Relaxed structures from a DFT study of these cases:
- an O vacancy with added 2 H near the interface of amorphous Al2O3 on amorphous InGaZn4O7
- an O vacancy near the interface of amorphous Al2O3 on amorphous InGaZn4O7

They can include metastable forms and reference structures, such as a clean host or a free molecule. Learned potentials proposed many of the starting structures, and made any amorphous part.

A periodic cell (Al52Ga11H2In11O154Zn44, charge +2), relaxed in HSE06:
274
Lattice="11 0 0 0 11 0 0 0 25.5228" pbc="T T T"
Al 3.606 1.379 0.064
O 5.615 3.72 0.111
H 9.184 4.598 0.137
O 8.614 7.697 0.227
Zn 0.591 1.381 0.269
Zn 2.266 6.955 0.328
Zn 5.115 8.567 0.42
Al 10.82 4.559 0.462
Zn 10.575 7.871 0.479
Ga 6.631 0.454 0.574
O 7.024 9.691 0.65
O 3.221 8.833 0.731
In 7.754 5.744 0.917
O 3.086 5.599 1.35
O 6.083 7.161 1.449
Zn 8.638 2.218 1.529
O 3.937 1.89 1.711
O 10.466 1.549 1.878
O 0.92 7.549 2.066
O 6.875 1.334 2.158
O 7.817 3.924 2.189
O 0.044 4.46 2.205
In 7.789 8.431 2.179
In 5.728 3.16 2.301
Zn 4.51 6.498 2.394
Zn 1.523 5.69 2.623
Zn 2.404 8.89 2.611
O 8.716 6.554 2.662
O 1.728 10.678 2.901
Zn 10.791 10.86 2.851
O 9.586 9.328 2.955
Ga 3.075 0.936 3.073
Zn 0.396 2.757 3.235
O 4.913 4.852 3.317
Zn 10.557 7.669 3.576
O 3.821 7.896 3.606
O 6.987 9.568 3.672
In 8.995 4.783 3.783
O 4.434 10.995 3.842
Zn 6.333 0.622 3.92
O 2.223 2.405 3.866
O 5.547 2.527 4.4
O 2.062 5.439 4.484
Zn 5.3 8.93 4.463
Ga 8.673 9.987 4.611
In 3.503 3.804 4.691
O 10.298 0.129 4.807
O 10.259 3.342 4.756
Zn 5.774 5.708 4.861
O 0.959 8.345 4.879
O 10.067 6.239 5.051
Zn 2.658 7.312 5.104
O 7.706 0.398 5.385
O 7.606 5.038 5.354
Zn 0.934 10.251 5.425
O 6.34 7.371 5.576
Zn 4.268 0.468 5.73
O 8.972 8.559 5.726
In 0.48 4.8 5.768
Zn 9.448 1.535 5.957
Ga 8.101 6.869 5.96
O 4.694 4.627 6.117
O 2.429 0.207 6.23
In 6.462 3.206 6.234
O 5.079 9.738 6.212
In 10.751 7.847 6.626
O 1.888 3.561 6.702
O 3.279 7.714 6.877
Zn 6.639 10.794 6.927
O 5.386 1.442 7.032
Zn 1.559 1.651 7.064
O 8.206 2.438 7.163
Zn 5.366 8.143 7.272
O 0.736 9.462 7.426
Zn 2.834 9.574 7.448
O 0.616 6.114 7.467
O 10.735 1.454 7.603
O 8.79 6.926 7.742
Zn 4.717 5.108 8.002
O 6.273 4.018 8.238
Zn 2.367 6.775 8.267
O 6.77 9.591 8.429
O 5.641 6.739 8.55
Zn 4.257 1.172 8.59
Zn 9.736 2.843 8.558
Ga 2.008 3.822 8.56
Zn 0.064 10.805 8.646
Zn 7.025 2.346 8.83
O 2.591 2.11 8.938
Zn 7.333 5.603 8.877
O 3.862 10.288 8.942
Zn 10.29 5.692 8.997
O 3.152 5.107 9.15
In 8.342 8.502 9.178
O 8.822 4.451 9.35
O 0.432 3.978 9.448
O 9.541 10.104 9.696
O 5.702 1.384 9.943
O 2.368 7.726 9.883
O 8.599 2.023 10.082
Zn 5.704 10.216 10.074
O 10.479 7.112 10.292
O 1.182 10.935 10.258
O 7.562 7.061 10.433
Zn 5.555 7.264 10.407
In 2.862 9.596 10.701
Ga 8.597 0.352 10.806
In 2.142 1.665 10.995
Ga 8.45 3.655 11.114
Ga 1.111 7.246 11.099
Zn 3.481 5.091 11.225
O 4.775 8.825 11.246
O 7.218 10.323 11.301
Ga 5.409 2.458 11.388
O 6.627 3.865 11.355
Zn 0.447 4.364 11.411
Zn 10.808 9.948 11.412
O 3.715 3.173 11.586
Zn 9.017 6.913 11.737
O 3.467 0.296 11.833
O 9.639 4.896 11.844
O 4.956 6.115 11.939
O 1.729 5.75 12.079
O 1.22 8.797 12.08
O 9.779 0.378 12.198
O 0.73 2.611 12.177
O 9.435 8.601 12.678
Zn 6.48 5.273 12.762
O 8.461 2.615 12.88
Zn 4.713 7.807 12.953
Zn 7.798 9.567 12.961
O 5.617 1.594 13.111
Ga 10.182 1.938 13.13
Al 4.108 0.531 13.423
O 8.029 6.175 13.587
Zn 0.049 8.563 13.721
Zn 9.705 5.234 13.788
O 3.016 7.514 13.905
Zn 4.238 3.266 14.011
O 6.378 8.274 14.033
Ga 7.073 2.412 14.057
Al 2.001 6.059 14.056
Zn 1.535 2.648 14.187
O 3.176 1.641 14.317
O 6.117 4.038 14.315
O 2.634 4.391 14.298
O 0.234 6.635 14.252
O 4.247 9.966 14.323
O 10.54 3.671 14.401
O 0.171 1.218 14.457
O 7.223 10.642 14.534
Al 7.619 7.279 14.911
Al 2.87 8.916 14.943
O 1.256 9.62 14.897
Al 5.846 9.692 15.107
Al 0.379 10.994 15.607
O 7.73 1.878 15.704
O 9.091 7.759 15.823
Al 8.167 0.195 15.879
O 9.713 10.381 15.938
Al 5.827 4.735 16.023
O 4.314 5.684 15.953
Al 10.685 3.697 16.122
O 1.819 6.043 16.058
Al 0.134 6.679 16.07
O 4.506 3.235 16.173
Al 2.919 4.41 16.176
O 6.863 6.313 16.171
O 1.415 3.271 16.424
O 10.039 5.353 16.541
O 5.227 0.155 16.608
O 3.185 8.412 16.597
O 6.519 8.922 16.551
O 7.266 4.087 17.014
Al 9.705 8.937 16.958
O 0.849 0.56 17.125
Al 4.71 1.781 17.124
O 0.297 8.163 17.107
O 9.714 2.778 17.214
Al 3.453 6.542 17.307
Al 8.432 5.356 17.413
Al 7.821 2.426 17.488
O 7.744 0.13 17.652
Al 1.491 2.021 17.71
Al 6.423 7.479 17.662
Al 1.894 8.66 17.805
Al 6.159 10.255 17.804
O 3.103 4.761 17.936
O 3.203 1.556 18.067
O 6.062 2.227 18.24
O 5.01 6.615 18.3
O 7.759 6.624 18.475
O 2.418 7.225 18.636
O 9.386 9.445 18.646
O 5.969 8.885 18.859
O 2.131 10.025 18.86
Al 10.007 3.048 19.022
O 9.147 4.6 19.015
Al 8.865 0.159 19.242
O 8.63 1.928 19.16
O 0.785 2.801 19.154
Al 3.224 0.327 19.321
Al 2.852 4.461 19.586
Al 5.798 3.13 19.719
O 4.886 10.884 19.707
Al 5.293 6.091 19.948
O 6.471 4.767 19.985
Al 8.167 5.662 20.016
Al 9.91 8.532 20.047
O 4.029 3.19 20.094
O 1.3 5.262 20.092
O 0.638 8.406 20.191
O 10.562 0.219 20.256
Al 1.974 7.067 20.326
Al 4.929 8.951 20.296
O 9.246 7.024 20.421
Al 1.101 10.134 20.428
O 7.685 10.806 20.571
O 3.745 5.672 20.651
O 2.283 0.466 20.803
O 5.864 7.421 20.916
O 3.259 8.5 20.925
Al 6.075 0.377 21.073
O 5.936 2.13 21.159
O 10.256 3.056 21.199
Al 0.787 4.092 21.254
Al 10.751 1.308 21.699
O 9.415 9.125 21.659
Al 4.254 2.727 21.861
O 8.449 5.416 21.873
O 5.475 9.723 21.851
O 2.423 3.684 22.006
O 1.944 6.691 22.104
Al 9.01 7.187 22.171
Al 8.379 10.459 22.211
O 0.831 10.158 22.375
Al 9.305 4.058 22.461
Al 3.47 5.445 22.514
Al 2.326 0.364 22.586
O 9.286 1.001 22.602
Al 5.84 7.94 22.63
O 4.025 1.109 22.651
Al 2.971 8.142 22.701
O 0.027 4.694 22.835
O 1.076 1.709 22.879
O 4.89 4.145 22.851
O 6.808 0.395 22.956
O 4.356 7.021 23.064
O 7.555 7.655 23.11
O 10.448 7.427 23.193
O 7.872 3.305 23.358
Al 10.563 9.253 23.377
O 3.232 9.89 23.463
Al 5.04 10.627 23.472
Al 7.99 1.57 23.636
Al 0.871 6.326 23.577
Al 1.676 3.344 23.747
H 7.291 6.313 23.889
O 8.856 9.839 23.875
Al 6.271 4.096 24.004
O 2.404 5.136 24.02
O 1.953 7.872 24.182
O 5.82 9.003 24.159
O 6.917 5.64 24.503
O 3.051 2.737 24.697
Al 7.679 8.798 24.651
Al 2.101 9.57 24.998
O 5.046 0.455 25.114
O 0.435 3.188 25.098
O 0.273 9.491 25.059
O 8.014 1.424 25.344
O 0.334 6.093 25.335
O 2.163 0.342 25.429
Zn 3.71 4.361 25.514

A periodic cell (Al52Ga11H2In11O154Zn44, charge +1, net moment 1 μB), relaxed in HSE06:
274
Lattice="11 0 0 0 11 0 0 0 25.5228" pbc="T T T"
Al 3.654 1.338 0.006
Zn 3.695 4.387 0.003
O 5.648 3.872 0.091
H 9.094 4.285 0.173
O 8.565 7.735 0.164
Zn 0.576 1.226 0.266
Zn 2.265 7.025 0.394
Zn 10.523 7.892 0.439
Zn 5.103 8.711 0.354
Ga 6.646 0.464 0.511
Al 0.116 4.482 0.473
In 7.363 5.885 0.548
O 7.013 9.698 0.551
O 3.211 8.864 0.726
O 3.029 5.601 1.36
O 5.978 7.27 1.427
Zn 8.658 2.11 1.626
O 3.995 1.872 1.655
O 10.507 1.524 1.874
O 0.929 7.581 2.034
O 6.845 1.285 2.129
In 7.793 8.431 2.12
O 0.133 4.423 2.189
In 5.819 3.192 2.286
O 7.913 3.789 2.269
Zn 4.465 6.525 2.389
Zn 2.403 8.925 2.61
Zn 1.495 5.76 2.684
O 8.84 6.704 2.786
O 1.756 10.72 2.832
O 9.556 9.421 2.913
Zn 10.831 10.862 2.881
Ga 3.112 0.963 3.024
Zn 0.405 2.735 3.258
O 4.925 4.877 3.282
Zn 10.47 7.696 3.538
O 3.789 7.907 3.621
O 6.969 9.554 3.629
In 8.969 4.829 3.729
O 2.253 2.413 3.84
O 4.418 10.996 3.849
Zn 6.308 0.612 3.892
O 5.536 2.546 4.373
O 2.046 5.446 4.514
Zn 5.309 8.92 4.451
In 3.526 3.817 4.646
Ga 8.652 9.993 4.575
O 10.256 3.353 4.736
O 10.3 0.143 4.821
Zn 5.772 5.722 4.843
O 0.904 8.344 4.847
Zn 2.62 7.331 5.112
O 10.021 6.206 5.175
O 7.691 0.408 5.349
O 7.58 5.024 5.329
Zn 0.892 10.238 5.479
O 6.346 7.372 5.576
Zn 4.244 0.453 5.732
O 8.963 8.577 5.706
In 0.457 4.781 5.795
Zn 9.443 1.558 5.936
Ga 8.122 6.857 5.923
O 4.681 4.642 6.101
In 6.463 3.217 6.206
O 5.095 9.739 6.202
O 2.409 0.193 6.254
In 10.729 7.824 6.617
O 1.87 3.559 6.726
O 3.26 7.734 6.878
Zn 6.641 10.812 6.91
O 5.371 1.453 7.014
Zn 1.558 1.654 7.085
O 8.197 2.432 7.157
Zn 5.36 8.143 7.255
O 0.705 9.446 7.438
O 0.624 6.117 7.499
Zn 2.813 9.576 7.477
O 10.727 1.459 7.611
O 8.767 6.944 7.74
Zn 4.715 5.118 7.988
O 6.279 4.038 8.214
Zn 2.366 6.782 8.276
O 6.774 9.643 8.444
Zn 4.26 1.182 8.586
Zn 9.726 2.845 8.561
Ga 2.003 3.837 8.575
O 5.627 6.758 8.551
Zn 0.045 10.81 8.653
Zn 7.019 2.364 8.821
O 2.596 2.124 8.949
Zn 7.336 5.627 8.855
O 3.859 10.302 8.948
Zn 10.293 5.703 9.01
O 3.159 5.116 9.156
In 8.336 8.521 9.156
O 8.821 4.465 9.344
O 0.431 3.984 9.473
O 9.523 10.122 9.715
O 5.7 1.407 9.942
O 2.374 7.744 9.888
O 8.585 2.041 10.089
Zn 5.715 10.24 10.092
O 10.476 7.129 10.3
O 1.184 10.95 10.253
O 7.556 7.088 10.426
Zn 5.546 7.282 10.411
In 2.865 9.614 10.712
Ga 8.586 0.373 10.835
In 2.142 1.683 10.998
Ga 8.444 3.677 11.114
Ga 1.109 7.268 11.099
Zn 3.487 5.109 11.238
O 4.779 8.848 11.255
Ga 5.419 2.473 11.397
O 6.623 3.893 11.351
Zn 0.43 4.39 11.431
Zn 10.803 9.972 11.413
O 7.197 10.376 11.359
O 3.726 3.191 11.59
Zn 9.002 6.961 11.737
O 3.475 0.319 11.832
O 9.616 4.931 11.851
O 4.954 6.147 11.954
O 1.724 5.772 12.079
O 1.212 8.819 12.077
O 9.803 0.419 12.193
O 0.74 2.638 12.186
O 9.413 8.645 12.683
Zn 6.484 5.3 12.765
O 8.457 2.63 12.886
Zn 4.727 7.849 12.982
Zn 7.755 9.587 13.02
O 5.63 1.615 13.126
Ga 10.185 1.974 13.142
Al 4.113 0.544 13.427
O 8.005 6.234 13.611
Zn 0.03 8.595 13.718
Zn 9.68 5.297 13.798
O 3.009 7.539 13.9
Zn 4.264 3.281 13.995
Al 2.008 6.08 14.044
Ga 7.093 2.422 14.091
O 6.336 8.326 14.104
Zn 1.556 2.674 14.176
O 3.186 1.665 14.307
O 6.148 4.062 14.312
O 2.678 4.427 14.27
O 0.237 6.676 14.257
O 4.218 9.99 14.334
O 10.533 3.728 14.374
O 0.171 1.261 14.47
O 7.205 10.641 14.599
Al 2.852 8.934 14.949
O 1.238 9.649 14.883
Al 7.568 7.322 14.952
Al 5.783 9.769 15.227
Al 0.354 0.014 15.603
O 7.774 1.89 15.739
O 9.014 7.822 15.868
Al 8.124 0.19 15.959
Al 5.853 4.759 16.022
O 4.33 5.696 16
O 1.835 6.032 16.039
O 9.698 10.414 15.962
O 4.543 3.254 16.139
Al 10.717 3.761 16.089
Al 0.187 6.702 16.074
Al 2.952 4.416 16.159
O 6.837 6.353 16.216
O 1.443 3.277 16.331
O 5.285 0.173 16.545
O 10.059 5.413 16.529
O 3.17 8.418 16.595
O 6.357 8.928 16.678
O 7.341 4.144 16.948
Al 9.71 8.965 16.978
O 0.835 0.564 17.125
Al 4.769 1.79 17.079
O 0.305 8.186 17.083
O 9.796 2.851 17.213
Al 8.444 5.442 17.395
Al 3.45 6.512 17.357
Al 7.897 2.525 17.487
Al 1.53 2.028 17.612
O 7.721 0.064 17.713
Al 6.367 7.5 17.758
Al 1.9 8.659 17.82
O 3.069 4.72 17.942
Al 6.061 10.279 17.947
O 3.223 1.567 17.954
O 6.118 2.327 18.165
O 4.973 6.61 18.398
O 7.751 6.667 18.498
O 2.386 7.201 18.619
O 9.473 9.476 18.672
O 2.201 10.038 18.83
O 0.953 2.925 19.05
Al 10.099 3.132 19.019
O 9.136 4.642 18.999
O 5.96 8.856 19.047
O 8.73 1.954 19.11
Al 8.923 0.181 19.216
Al 3.309 0.347 19.23
O 5.066 0.151 19.308
Al 2.578 4.247 19.524
Al 5.724 3.108 19.669
O 6.417 4.715 19.948
O 1.141 5.306 20.043
Al 8.135 5.709 19.999
Al 5.168 5.955 20.018
O 3.945 3.095 20.098
Al 9.978 8.555 20.079
O 10.681 0.323 20.236
O 0.707 8.433 20.157
Al 1.996 6.999 20.321
O 9.276 7.057 20.442
Al 1.172 10.166 20.407
Al 5.021 8.661 20.531
O 7.759 10.836 20.546
O 3.574 5.566 20.617
O 2.452 0.417 20.776
Al 6.1 0.355 20.815
O 3.299 8.331 20.963
O 5.939 2.084 21.105
O 10.278 3.154 21.14
O 5.839 7.171 21.135
Al 0.654 4.368 21.394
O 9.552 9.26 21.643
O 5.327 9.988 21.633
Al 10.758 1.404 21.669
Al 4.306 2.61 21.823
O 8.336 5.44 21.81
O 2.228 3.756 22.002
O 1.828 6.614 22.12
Al 9.017 7.161 22.187
Al 8.393 10.486 22.212
Al 9.168 4.073 22.398
O 0.938 10.111 22.35
Al 3.308 5.331 22.495
Al 2.368 0.306 22.566
O 9.273 1.117 22.554
O 3.989 1.123 22.737
Al 2.964 8.047 22.733
O 4.775 4.059 22.78
O 1.103 1.656 22.853
O 10.775 4.81 22.889
O 6.856 0.335 23.004
Al 5.964 7.236 23.009
O 7.658 7.887 22.972
O 4.204 6.819 23.127
O 10.434 7.476 23.214
O 7.78 3.343 23.345
Al 10.588 9.3 23.322
O 3.263 9.804 23.441
Al 5.089 10.55 23.357
Al 7.963 1.588 23.63
Al 0.793 6.332 23.635
Al 1.732 3.219 23.739
Al 6.169 4.198 23.902
O 8.941 9.944 23.884
O 5.78 8.854 24.043
O 2.252 5.053 24.067
O 6.507 5.882 24.073
O 1.916 7.82 24.215
Al 7.703 8.859 24.527
O 3.126 2.745 24.706
O 0.293 9.521 25.041
Al 2.115 9.561 24.956
O 5.062 0.368 25.064
O 0.493 3.075 25.078
O 2.2 0.333 25.346
O 8.033 1.479 25.345
H 9.469 3.737 25.297
O 0.186 6.064 25.356

A periodic cell (Al52Ga11H2In11O154Zn44), relaxed in HSE06:
274
Lattice="11 0 0 0 11 0 0 0 25.5228" pbc="T T T"
Al 3.725 1.415 0.104
O 5.612 4.039 0.109
O 8.393 7.616 0.162
O 2.379 0.343 0.272
Zn 2.175 7.035 0.375
Zn 5.104 8.679 0.408
Ga 6.729 0.518 0.506
H 9.312 3.714 0.545
Al 10.877 4.198 0.507
In 7.211 5.754 0.485
O 7.037 9.733 0.584
O 3.217 8.818 0.777
Zn 10.173 7.136 0.899
Zn 8.799 2.286 1.259
O 3.036 5.669 1.364
O 5.996 7.23 1.487
O 4.091 1.985 1.74
O 10.549 1.508 1.82
O 7.042 1.474 2.064
O 7.606 4.366 2.096
O 0.918 7.536 2.052
In 7.792 8.441 2.108
O 0.14 4.386 2.241
In 5.787 3.263 2.329
Zn 4.444 6.534 2.425
Zn 1.51 5.69 2.645
O 9.095 6.743 2.581
Zn 2.407 8.906 2.617
Zn 10.798 10.893 2.801
O 9.576 9.411 2.937
Ga 3.128 0.968 3.009
O 1.761 10.667 3.118
Zn 0.387 2.682 3.243
O 4.804 4.883 3.367
In 8.99 4.886 3.629
Zn 10.564 7.763 3.608
O 7.006 9.578 3.62
O 3.812 7.936 3.651
O 4.507 0.053 3.799
Zn 6.42 0.692 3.82
O 2.253 2.397 3.86
O 5.711 2.554 4.366
Zn 5.336 8.965 4.434
O 2.001 5.483 4.53
Ga 8.703 10.018 4.582
O 10.205 3.393 4.698
In 3.425 3.857 4.72
O 10.341 0.17 4.802
Zn 5.764 5.718 4.858
O 0.961 8.373 4.887
O 9.988 6.275 5.125
Zn 2.654 7.325 5.127
Zn 1.078 10.332 5.209
O 7.608 5.051 5.257
O 7.73 0.414 5.354
O 6.374 7.375 5.568
Zn 4.312 0.485 5.691
O 8.976 8.616 5.746
In 0.393 4.819 5.774
Zn 9.463 1.551 5.935
Ga 8.152 6.867 5.932
O 4.686 4.614 6.12
O 2.474 0.224 6.23
In 6.515 3.233 6.194
O 5.114 9.754 6.189
In 10.767 7.926 6.632
O 1.839 3.578 6.682
O 3.292 7.736 6.886
Zn 6.666 10.811 6.899
O 5.41 1.464 7.015
Zn 1.561 1.647 7.057
O 8.232 2.45 7.16
Zn 5.373 8.151 7.245
O 0.605 6.156 7.463
O 0.778 9.467 7.493
Zn 2.814 9.596 7.46
O 10.742 1.476 7.61
O 8.764 6.94 7.75
Zn 4.729 5.112 8.001
O 6.309 4.051 8.201
Zn 2.364 6.791 8.265
O 6.779 9.639 8.435
Ga 2.001 3.835 8.541
O 5.631 6.762 8.549
Zn 4.269 1.183 8.565
Zn 9.736 2.858 8.563
Zn 0.062 10.826 8.649
Zn 7.021 2.365 8.809
O 2.595 2.124 8.909
Zn 7.345 5.642 8.86
O 3.87 10.305 8.943
Zn 10.284 5.724 8.983
O 3.151 5.116 9.131
In 8.341 8.527 9.168
O 0.43 4.001 9.44
O 8.825 4.474 9.353
O 9.529 10.134 9.702
O 5.707 1.407 9.933
O 2.386 7.732 9.89
O 8.584 2.044 10.084
Zn 5.712 10.24 10.084
O 10.471 7.129 10.294
O 1.194 10.965 10.259
O 7.554 7.094 10.43
Zn 5.542 7.281 10.409
In 2.865 9.613 10.701
Ga 8.584 0.375 10.829
In 2.159 1.69 10.987
Ga 8.437 3.677 11.113
Ga 1.108 7.265 11.089
Zn 3.48 5.102 11.238
O 6.616 3.89 11.35
O 4.779 8.846 11.254
O 7.2 10.367 11.35
Ga 5.419 2.465 11.396
Zn 0.419 4.39 11.405
Zn 10.805 9.983 11.41
O 3.72 3.179 11.528
Zn 9 6.955 11.745
O 3.49 0.313 11.826
O 9.611 4.926 11.853
O 4.95 6.141 11.947
O 1.717 5.762 12.06
O 1.209 8.82 12.059
O 9.802 0.429 12.181
O 0.74 2.645 12.169
O 9.408 8.654 12.661
Zn 6.472 5.291 12.772
O 8.454 2.624 12.885
Zn 4.724 7.843 12.985
Zn 7.744 9.58 13.026
O 5.634 1.616 13.128
Ga 10.187 1.979 13.14
Al 4.121 0.522 13.427
O 7.993 6.229 13.609
Zn 0.021 8.581 13.7
Zn 9.658 5.275 13.803
O 2.999 7.524 13.884
Zn 4.294 3.254 14.046
Al 2 6.06 14.033
Ga 7.107 2.415 14.11
O 6.335 8.322 14.103
Zn 1.568 2.661 14.157
O 2.706 4.413 14.227
O 0.214 6.66 14.222
O 3.195 1.648 14.298
O 6.17 4.057 14.324
O 4.217 9.971 14.346
O 0.188 1.234 14.435
O 10.512 3.712 14.39
O 7.197 10.636 14.606
O 1.234 9.623 14.858
Al 7.552 7.303 14.967
Al 2.846 8.905 14.955
Al 5.784 9.752 15.252
Al 0.351 10.989 15.575
O 7.784 1.88 15.761
O 9.026 7.801 15.835
Al 8.109 0.173 15.98
Al 5.867 4.763 16.041
O 4.317 5.673 15.988
O 1.799 5.988 15.981
Al 0.165 6.695 16.043
O 9.692 10.405 15.953
O 4.574 3.237 16.141
Al 10.739 3.76 16.105
Al 2.944 4.414 16.133
O 6.782 6.365 16.215
O 1.47 3.24 16.253
O 5.306 0.15 16.555
O 10.077 5.405 16.569
O 3.155 8.365 16.592
O 6.371 8.9 16.697
O 7.371 4.149 16.957
Al 9.705 8.944 16.956
O 0.866 0.534 17.084
Al 4.822 1.778 17.087
O 0.303 8.17 17.052
O 9.82 2.872 17.243
Al 3.472 6.476 17.374
Al 1.592 1.992 17.53
Al 7.937 2.529 17.516
Al 8.51 5.372 17.508
O 7.709 0.021 17.723
Al 6.366 7.452 17.778
Al 1.886 8.601 17.838
O 3.267 1.531 17.917
O 3.039 4.705 17.915
Al 6.059 10.245 17.978
O 6.142 2.339 18.185
O 4.981 6.534 18.407
O 7.749 6.615 18.533
O 2.393 7.145 18.617
O 9.439 9.429 18.644
O 2.248 10.004 18.79
O 1.059 2.939 18.915
O 8.77 1.89 19.089
Al 10.161 3.083 19.09
O 9.122 4.583 19.077
O 5.881 8.811 19.052
Al 8.912 0.128 19.224
Al 3.332 0.324 19.204
O 5.088 0.141 19.33
Al 2.45 4.178 19.461
Al 5.702 3.11 19.687
O 6.387 4.713 20.018
O 0.697 8.378 20.007
Al 9.982 8.52 20.036
O 3.904 3.129 20.081
O 1.081 5.272 20.07
Al 8.13 5.666 20.097
Al 5.109 5.935 20.061
O 10.695 0.201 20.254
Al 1.967 6.937 20.322
O 9.296 7.023 20.448
Al 1.225 10.073 20.369
Al 4.923 8.667 20.543
O 7.741 10.77 20.548
O 3.485 5.61 20.645
O 2.451 0.402 20.728
Al 6.097 0.339 20.889
O 10.5 3.01 20.93
O 3.189 8.375 20.961
O 5.887 2.085 21.116
O 5.727 7.184 21.161
Al 0.52 4.348 21.43
Al 10.748 1.4 21.616
O 9.552 9.184 21.642
O 5.247 9.975 21.663
Al 4.233 2.629 21.799
O 8.236 5.605 21.934
O 2.122 3.752 22.051
O 1.696 6.658 22.157
Al 8.969 7.349 22.169
O 1.095 9.839 22.25
Al 8.403 10.442 22.222
Al 2.38 0.245 22.501
O 9.244 1.09 22.489
Al 3.193 5.402 22.508
O 3.961 1.135 22.715
O 4.646 4.107 22.744
Al 2.737 8.161 22.739
O 6.826 0.332 22.92
O 1.103 1.502 22.861
O 10.659 4.817 22.92
O 7.541 7.998 22.931
Al 5.83 7.325 23.014
O 4.045 6.953 23.145
Al 8.867 4.644 23.19
O 10.335 7.489 23.336
O 7.547 3.394 23.373
Al 10.663 9.306 23.39
Al 5.064 10.59 23.393
Al 7.902 1.655 23.48
O 3.244 9.887 23.545
Al 1.732 3.152 23.749
Al 0.678 6.301 23.696
Al 5.989 4.249 23.867
O 8.954 9.897 23.893
O 2.212 5.086 24.087
O 6.332 5.944 24.056
O 5.73 8.91 24.116
O 1.718 7.944 24.294
Al 7.674 8.858 24.534
O 3.166 2.756 24.713
H 8.718 5.214 24.73
O 0.419 10.089 24.86
O 0.51 2.929 25.036
O 5.134 0.486 25.075
Al 2.17 9.694 25.067
O 8.067 1.428 25.181
O 0.144 5.834 25.419
Zn 0.483 0.984 25.519
Zn 3.592 4.451 25.515
